Relaxed structures: F-43m GaN(110) on Pnma SrCaSi(100)

6 cells of GaN(110) on 2 of SrCaSi(100), with [001] along [001]; the film is strained by +3.0% and +1.2% in the plane and −0.7% along its normal. The learned potential PET-MAD placed the film on the substrate, for up to three pairs of terminations. DFT then relaxed up to 6 Å on each side of the interface, with the rest of the substrate held and the rest of the film rigid, and the same atoms of each slab alone.

The interface (24 Ca, 72 Ga, 72 N, 24 Si and 24 Sr atoms), relaxed in r2SCAN+rVV10:
216
Lattice="0 9.1053 0 -9.8219 0 0 0 0 56" pbc="T T F"
Sr -8.594 7.402 7.16
Sr -3.683 7.402 7.16
Ca -8.6 3.647 7.792
Ca -3.689 3.647 7.792
Si -6.138 5.574 8.404
Si -1.227 5.574 8.404
Si -8.596 0.948 8.981
Si -3.685 0.948 8.981
Ca -6.138 8.548 9.556
Ca -1.227 8.548 9.556
Sr -6.137 2.92 10.514
Sr -1.226 2.92 10.514
Sr -8.593 6.197 10.887
Sr -3.682 6.197 10.887
Ca -8.595 0.663 11.968
Ca -3.684 0.663 11.968
Si -6.139 8.139 12.602
Si -1.228 8.139 12.602
Si -8.594 3.587 12.875
Si -3.683 3.587 12.875
Ca -6.139 5.227 13.563
Ca -1.228 5.227 13.563
Sr -6.139 1.633 14.582
Sr -1.228 1.633 14.582
Sr -8.594 7.472 14.928
Sr -3.683 7.472 14.928
Ca -8.594 3.878 15.947
Ca -3.683 3.878 15.947
Si -6.139 5.519 16.635
Si -1.228 5.519 16.635
Si -8.594 0.966 16.908
Si -3.683 0.966 16.908
Ca -6.139 8.431 17.596
Ca -1.228 8.431 17.596
Sr -6.139 2.92 18.615
Sr -1.228 2.92 18.615
Sr -8.594 6.186 18.961
Sr -3.683 6.186 18.961
Ca -8.594 0.674 19.98
Ca -3.683 0.674 19.98
Si -6.139 8.139 20.668
Si -1.228 8.139 20.668
Si -8.594 3.587 20.941
Si -3.683 3.587 20.941
Ca -6.139 5.227 21.629
Ca -1.228 5.227 21.629
Sr -6.139 1.633 22.648
Sr -1.228 1.633 22.648
Sr -8.594 7.472 22.994
Sr -3.683 7.472 22.994
Ca -8.594 3.878 24.013
Ca -3.683 3.878 24.013
Si -6.139 5.519 24.701
Si -1.228 5.519 24.701
Si -8.594 0.966 24.974
Si -3.683 0.966 24.974
Ca -1.228 8.442 25.71
Ca -6.139 8.495 25.7
Sr -1.228 2.856 26.554
Sr -6.139 2.927 26.671
Sr -8.519 6.209 26.954
Sr -3.759 6.209 26.954
Ca -8.559 0.568 28.347
Ca -3.719 0.569 28.345
Si -6.139 8.162 28.626
Si -8.652 3.613 28.822
Si -3.626 3.613 28.822
Si -1.228 8.288 28.907
Ca -1.228 5.503 29.366
Ca -6.139 5.59 29.744
Sr -1.228 2.131 30.083
Sr -6.138 2.066 30.284
Ga -6.139 8.462 31.327
N -7.795 0.504 31.419
N -4.483 0.504 31.419
Ga -9.232 4.131 31.405
Ga -3.046 4.131 31.405
N -1.228 4.994 31.524
Ga -9.474 8.621 31.487
Ga -2.803 8.621 31.486
N -7.649 5.191 31.601
N -4.629 5.191 31.601
N -1.228 0.529 31.788
Ga -6.139 4.32 32.225
Ga -7.851 1.629 33.027
Ga -4.427 1.629 33.027
N -9.38 2.861 33.013
N -2.897 2.861 33.013
Ga -1.228 6.215 33.005
N -9.439 7.374 33.035
N -6.139 7.444 33.047
N -2.839 7.374 33.035
N -6.139 2.694 33.124
Ga -7.788 6.374 33.106
Ga -4.49 6.374 33.106
Ga -1.228 1.784 33.181
Ga -9.403 4.007 34.615
Ga -2.874 4.007 34.615
N -1.228 5.106 34.644
Ga -9.445 8.541 34.636
Ga -2.832 8.541 34.636
Ga -6.139 8.579 34.628
N -7.802 0.542 34.651
N -4.475 0.542 34.651
N -1.228 0.578 34.722
N -7.757 5.118 34.671
N -4.521 5.118 34.671
Ga -6.139 3.975 34.787
Ga -7.801 1.7 36.22
Ga -4.476 1.7 36.22
N -9.409 2.847 36.214
N -2.869 2.847 36.214
Ga -7.775 6.285 36.237
Ga -4.502 6.285 36.237
Ga -1.228 6.257 36.215
N -9.418 7.382 36.22
N -6.139 7.402 36.215
N -2.859 7.382 36.22
Ga -1.228 1.738 36.257
N -6.139 2.789 36.267
N -7.776 0.557 37.802
N -4.502 0.557 37.802
N -1.228 0.557 37.802
Ga -9.413 3.992 37.802
Ga -6.139 3.992 37.802
Ga -2.865 3.992 37.802
N -7.776 5.11 37.802
N -4.502 5.11 37.802
N -1.228 5.11 37.802
Ga -9.413 8.545 37.802
Ga -6.139 8.545 37.802
Ga -2.865 8.545 37.802
Ga -7.776 1.716 39.38
Ga -4.502 1.716 39.38
Ga -1.228 1.716 39.38
N -9.413 2.834 39.38
N -6.139 2.834 39.38
N -2.865 2.834 39.38
Ga -7.776 6.269 39.38
Ga -4.502 6.269 39.38
Ga -1.228 6.269 39.38
N -9.413 7.386 39.38
N -6.139 7.386 39.38
N -2.865 7.386 39.38
N -7.776 0.557 40.958
N -4.502 0.557 40.958
N -1.228 0.557 40.958
Ga -9.413 3.992 40.958
Ga -6.139 3.992 40.958
Ga -2.865 3.992 40.958
N -7.776 5.11 40.958
N -4.502 5.11 40.958
N -1.228 5.11 40.958
Ga -9.413 8.545 40.958
Ga -6.139 8.545 40.958
Ga -2.865 8.545 40.958
Ga -7.776 1.716 42.536
Ga -4.502 1.716 42.536
Ga -1.228 1.716 42.536
N -9.413 2.834 42.536
N -6.139 2.834 42.536
N -2.865 2.834 42.536
Ga -7.776 6.269 42.536
Ga -4.502 6.269 42.536
Ga -1.228 6.269 42.536
N -9.413 7.386 42.536
N -6.139 7.386 42.536
N -2.865 7.386 42.536
N -7.776 0.557 44.114
N -4.502 0.557 44.114
N -1.228 0.557 44.114
Ga -9.413 3.992 44.114
Ga -6.139 3.992 44.114
Ga -2.865 3.992 44.114
N -7.776 5.11 44.114
N -4.502 5.11 44.114
N -1.228 5.11 44.114
Ga -9.413 8.545 44.114
Ga -6.139 8.545 44.114
Ga -2.865 8.545 44.114
Ga -7.775 1.726 45.665
Ga -4.501 1.726 45.665
Ga -1.227 1.726 45.665
N -9.412 2.843 45.691
N -6.138 2.843 45.691
N -2.864 2.843 45.691
Ga -7.775 6.279 45.665
Ga -4.501 6.279 45.665
Ga -1.227 6.279 45.665
N -9.412 7.396 45.691
N -6.138 7.396 45.691
N -2.864 7.396 45.691
N -7.773 0.547 47.273
N -4.499 0.547 47.273
N -1.226 0.547 47.273
Ga -9.411 4.013 47.308
Ga -6.137 4.013 47.308
Ga -2.863 4.013 47.308
N -7.773 5.1 47.273
N -4.499 5.1 47.273
N -1.226 5.1 47.273
Ga -9.411 8.566 47.308
Ga -6.137 8.566 47.308
Ga -2.863 8.566 47.308
Ga -7.774 1.945 48.609
Ga -4.5 1.945 48.609
Ga -1.226 1.945 48.609
Ga -7.774 6.497 48.609
Ga -4.5 6.497 48.609
Ga -1.226 6.497 48.609
N -9.411 2.798 48.819
N -6.137 2.798 48.819
N -2.863 2.798 48.819
N -9.411 7.351 48.819
N -6.137 7.351 48.819
N -2.863 7.351 48.819

The strained slab of F-43m GaN(110) alone (72 Ga and 72 N atoms), relaxed in r2SCAN+rVV10:
144
Lattice="0 9.1053 0 -9.8219 0 0 0 0 30.72" pbc="T T F"
N -7.777 0.536 6.709
N -4.503 0.536 6.709
N -1.229 0.536 6.709
N -7.777 5.088 6.709
N -4.503 5.088 6.709
N -1.229 5.089 6.709
Ga -9.414 4.234 6.918
Ga -6.14 4.233 6.918
Ga -2.866 4.233 6.918
Ga -9.414 8.786 6.917
Ga -6.14 8.786 6.918
Ga -2.866 8.786 6.918
Ga -7.777 1.746 8.224
Ga -4.503 1.746 8.224
Ga -1.229 1.747 8.224
Ga -7.777 6.299 8.223
Ga -4.503 6.299 8.223
Ga -1.229 6.299 8.224
N -9.414 2.832 8.257
N -6.14 2.832 8.258
N -2.866 2.832 8.257
N -9.414 7.385 8.257
N -6.14 7.385 8.257
N -2.866 7.385 8.257
N -7.778 0.576 9.844
N -4.504 0.576 9.844
N -1.23 0.576 9.844
N -7.778 5.129 9.844
N -4.504 5.129 9.844
N -1.23 5.129 9.844
Ga -9.415 4.012 9.863
Ga -6.141 4.012 9.862
Ga -2.867 4.012 9.862
Ga -9.415 8.565 9.863
Ga -6.141 8.565 9.863
Ga -2.867 8.565 9.863
Ga -7.778 1.729 11.414
Ga -4.504 1.729 11.414
Ga -1.23 1.729 11.414
N -9.415 2.844 11.421
N -6.141 2.844 11.42
N -2.867 2.844 11.42
Ga -7.778 6.281 11.414
Ga -4.504 6.281 11.414
Ga -1.23 6.281 11.414
N -9.415 7.397 11.42
N -6.141 7.397 11.42
N -2.867 7.396 11.42
N -7.779 0.572 12.991
N -4.505 0.572 12.991
N -1.231 0.572 12.991
Ga -9.416 4.007 12.991
Ga -6.142 4.007 12.991
Ga -2.868 4.007 12.991
N -7.779 5.125 12.991
N -4.505 5.125 12.991
N -1.231 5.125 12.991
Ga -9.416 8.56 12.991
Ga -6.142 8.56 12.991
Ga -2.868 8.56 12.991
Ga -7.779 1.731 14.569
Ga -4.505 1.731 14.569
Ga -1.231 1.731 14.569
N -9.416 2.849 14.569
N -6.142 2.849 14.569
N -2.868 2.849 14.569
Ga -7.779 6.284 14.569
Ga -4.505 6.284 14.569
Ga -1.231 6.284 14.569
N -9.416 7.401 14.569
N -6.142 7.401 14.569
N -2.868 7.401 14.569
N -7.779 0.572 16.147
N -4.505 0.572 16.147
N -1.231 0.572 16.147
Ga -9.416 4.007 16.147
Ga -6.142 4.007 16.147
Ga -2.868 4.007 16.147
N -7.779 5.125 16.147
N -4.505 5.125 16.147
N -1.231 5.125 16.147
Ga -9.416 8.56 16.147
Ga -6.142 8.56 16.147
Ga -2.868 8.56 16.147
Ga -7.779 1.731 17.725
Ga -4.505 1.731 17.725
Ga -1.231 1.731 17.725
N -9.416 2.849 17.725
N -6.142 2.849 17.725
N -2.868 2.849 17.725
Ga -7.779 6.284 17.725
Ga -4.505 6.284 17.725
Ga -1.231 6.284 17.725
N -9.416 7.401 17.725
N -6.142 7.401 17.725
N -2.868 7.401 17.725
N -7.779 0.572 19.303
N -4.505 0.572 19.303
N -1.231 0.572 19.303
Ga -9.416 4.007 19.303
Ga -6.142 4.007 19.303
Ga -2.868 4.007 19.303
N -7.779 5.125 19.303
N -4.505 5.125 19.303
N -1.231 5.125 19.303
Ga -9.416 8.56 19.303
Ga -6.142 8.56 19.303
Ga -2.868 8.56 19.303
Ga -7.778 1.741 20.854
Ga -4.504 1.741 20.854
Ga -1.23 1.741 20.854
N -9.415 2.858 20.88
N -6.141 2.858 20.88
N -2.867 2.858 20.88
Ga -7.778 6.294 20.854
Ga -4.504 6.294 20.854
Ga -1.23 6.294 20.854
N -9.415 7.411 20.88
N -6.141 7.411 20.88
N -2.867 7.411 20.88
N -7.777 0.562 22.462
N -4.503 0.562 22.462
N -1.229 0.562 22.462
Ga -9.414 4.028 22.497
Ga -6.14 4.028 22.497
Ga -2.866 4.028 22.497
N -7.777 5.115 22.462
N -4.503 5.115 22.462
N -1.229 5.115 22.462
Ga -9.414 8.581 22.497
Ga -6.14 8.581 22.497
Ga -2.866 8.581 22.497
Ga -7.778 1.96 23.799
Ga -4.504 1.96 23.799
Ga -1.23 1.96 23.799
Ga -7.778 6.513 23.799
Ga -4.504 6.513 23.799
Ga -1.23 6.513 23.799
N -9.414 2.813 24.008
N -6.14 2.813 24.008
N -2.866 2.813 24.008
N -9.414 7.366 24.008
N -6.14 7.366 24.008
N -2.866 7.366 24.008
